Relaxed surfaces of PbNi19O20 (P4/nmm)

Miller indices refer to the conventional cell with roughly a = 4.2 Å, c = 46.0 Å. A slab's termination, or an adsorbate's site, needn't be the most stable one. Unless it was free, the lattice is the bulk crystal's, which may come from another functional.

A (001) slab (76 Ni, 80 O and 4 Pb atoms), relaxed in r2SCAN+U with the first 128 atoms held:
160
Lattice="5.8921 0 0 0 5.8833 0 0 0 57.3601" pbc="T T F"
O 1.473 1.468 13.503
O 4.419 1.468 13.502
Ni 0 2.938 13.503
Ni 2.946 2.938 13.503
O 1.473 4.409 13.502
O 4.419 4.409 13.503
Ni 0 5.88 13.503
Ni 2.946 5.88 13.503
O 0 0.001 15.6
O 2.946 0.001 15.6
Ni 1.473 1.472 15.6
Ni 4.419 1.472 15.6
O 0 2.943 15.6
O 2.946 2.943 15.6
Ni 1.473 4.414 15.6
Ni 4.419 4.414 15.6
Ni 0 0.006 17.697
Ni 2.946 0.006 17.697
O 1.473 1.477 17.697
O 4.419 1.477 17.697
Ni 0 2.948 17.697
Ni 2.946 2.948 17.697
O 1.473 4.419 17.697
O 4.419 4.419 17.697
O 0 0.011 19.794
O 2.946 0.011 19.794
Ni 1.473 1.482 19.794
Ni 4.419 1.482 19.794
O 0 2.953 19.794
O 2.946 2.953 19.794
Ni 1.473 4.423 19.794
Ni 4.419 4.423 19.794
Ni 0 0.016 21.891
Ni 2.946 0.016 21.891
O 1.473 1.487 21.89
O 4.419 1.487 21.89
Ni 0 2.958 21.891
Ni 2.946 2.958 21.891
O 1.473 4.428 21.89
O 4.419 4.428 21.89
O 0 0.021 23.987
O 2.946 0.021 23.987
Ni 1.473 1.492 23.987
Ni 4.419 1.492 23.987
O 0 2.963 23.987
O 2.946 2.963 23.987
Ni 1.473 4.433 23.987
Ni 4.419 4.433 23.987
Ni 0 0.026 26.083
Ni 2.946 0.026 26.083
O 1.473 1.497 26.083
O 4.419 1.497 26.083
Ni 0 2.967 26.083
Ni 2.946 2.967 26.083
O 1.473 4.438 26.083
O 4.419 4.438 26.083
O 0 0.031 28.179
O 2.946 0.031 28.179
Ni 1.473 1.502 28.179
Ni 4.419 1.502 28.179
O 0 2.972 28.179
O 2.946 2.972 28.179
Ni 1.473 4.443 28.179
Ni 4.419 4.443 28.179
Ni 0 0.036 30.275
Ni 2.946 0.036 30.275
O 1.473 1.507 30.275
O 4.419 1.507 30.275
Ni 0 2.977 30.275
Ni 2.946 2.977 30.275
O 1.473 4.448 30.275
O 4.419 4.448 30.275
O 0 0.041 32.372
O 2.946 0.041 32.372
Ni 1.473 1.511 32.372
Ni 4.419 1.511 32.372
O 0 2.982 32.372
O 2.946 2.982 32.372
Ni 1.473 4.453 32.372
Ni 4.419 4.453 32.372
Ni 0 0.045 34.469
Ni 2.946 0.045 34.469
O 1.473 1.516 34.469
O 4.419 1.516 34.469
Ni 0 2.987 34.469
Ni 2.946 2.987 34.469
O 1.473 4.458 34.469
O 4.419 4.458 34.469
O 0 0.05 36.566
O 2.946 0.05 36.566
Ni 1.473 1.521 36.566
Ni 4.419 1.521 36.566
O 0 2.992 36.566
O 2.946 2.992 36.566
Ni 1.473 4.463 36.566
Ni 4.419 4.463 36.566
Ni 0 0.055 38.663
Ni 2.946 0.055 38.663
O 1.473 1.526 38.664
O 4.419 1.526 38.663
Ni 0 2.997 38.663
Ni 2.946 2.997 38.663
O 1.473 4.467 38.663
O 4.419 4.467 38.664
O 0 0.059 40.76
O 2.946 0.059 40.76
Ni 1.473 1.53 40.764
Ni 4.419 1.53 40.759
O 0 3.001 40.76
O 2.946 3.001 40.76
Ni 1.473 4.472 40.759
Ni 4.419 4.472 40.764
Ni 0 0.064 42.864
Ni 2.946 0.064 42.864
O 1.473 1.534 42.864
O 4.419 1.533 42.854
Ni 0 3.006 42.864
Ni 2.946 3.006 42.864
O 1.473 4.475 42.854
O 4.419 4.476 42.864
O 0 0.072 44.939
O 2.946 0.072 44.939
Ni 4.419 1.544 44.908
O 0 3.014 44.939
O 2.946 3.014 44.939
Ni 1.473 4.486 44.908
Ni 1.473 1.543 44.956
Ni 4.419 4.485 44.956
Ni 1.473 1.444 7.246
Ni 4.419 1.444 7.246
O 0 2.919 7.224
O 2.946 2.919 7.224
Ni 1.473 4.385 7.246
Ni 4.419 4.385 7.246
O 0 5.86 7.224
O 2.946 5.86 7.224
O 1.473 1.458 9.311
O 4.419 1.458 9.311
Ni 0 2.928 9.301
Ni 2.946 2.928 9.301
O 1.473 4.4 9.311
O 4.419 4.4 9.311
Ni 0 5.87 9.301
Ni 2.946 5.87 9.301
Ni 1.473 1.462 11.406
Ni 4.419 1.462 11.406
O 0 2.933 11.406
O 2.946 2.933 11.406
Ni 1.473 4.404 11.406
Ni 4.419 4.404 11.406
O 0 5.875 11.406
O 2.946 5.875 11.406
Pb 1.473 1.518 47.904
Pb 4.419 4.459 47.904
O 0.001 0.049 49.02
O 2.945 0.049 49.02
O 2.947 2.99 49.02
O 5.891 2.99 49.02
Pb 4.419 1.52 50.138
Pb 1.473 4.461 50.138
